Relaxed crystal structures

Sr2TeOF6 (Cc), relaxed in r2SCAN:
{"group": "Cc", "cell": {"a": 17.918, "b": 4.27, "c": 8.553, "beta": 103.79}, "sites": [["Te", "4a", 0, 0.3298, 0.099], ["O", "4a", -0.0004, 1.0213, -0.0426], ["F", "4a", 0.0944, 0.5006, 1.0186], ["F", "4a", 0.9056, 0.5037, 0.9253], ["F", "4a", 0.0951, 0.0872, 0.2409], ["F", "4a", 0.9046, 0.0902, 0.1461], ["Sr", "4a", 0.1697, 0.9909, 0.0201], ["Sr", "4a", 0.8305, 0.9963, 0.8506], ["F", "4a", 0.25, 0.4902, 0.0573], ["F", "4a", 0.25, -0.0047, 0.3071]]}

SrTeO2F4 (P21/m), relaxed in r2SCAN:
{"group": "P2_1/m", "cell": {"a": 6.524, "b": 7.536, "c": 5.817, "beta": 110.24}, "sites": [["Sr", "2e", 0.1426, 0.25, 0.9834], ["Te", "2e", 0.7203, 0.25, 0.2108], ["O", "4f", 0.8812, 0.0707, 0.1497], ["F", "2e", 0.8643, 0.25, 0.5592], ["F", "2e", 0.4997, 0.25, 0.8905], ["F", "4f", 0.5197, 0.0898, 0.2754]]}

SrSiTeO6 (P-31c), relaxed in r2SCAN:
{"group": "P-31c", "cell": {"a": 4.953, "c": 10.873}, "sites": [["Sr", "2b", 0, 0, 0], ["Si", "2c", "1/3", "2/3", 0.25], ["Te", "2d", "2/3", "1/3", 0.25], ["O", "12i", 0.3725, 0.9812, 0.1542]]}

SrSiTeO6 (P6322), relaxed in r2SCAN:
{"group": "P6_322", "cell": {"a": 4.948, "c": 10.89}, "sites": [["Sr", "2a", 0, 0, 0], ["Si", "2c", "1/3", "2/3", 0.25], ["Te", "2d", "2/3", "1/3", 0.25], ["O", "12i", 0.3721, 0.9812, 0.1544]]}
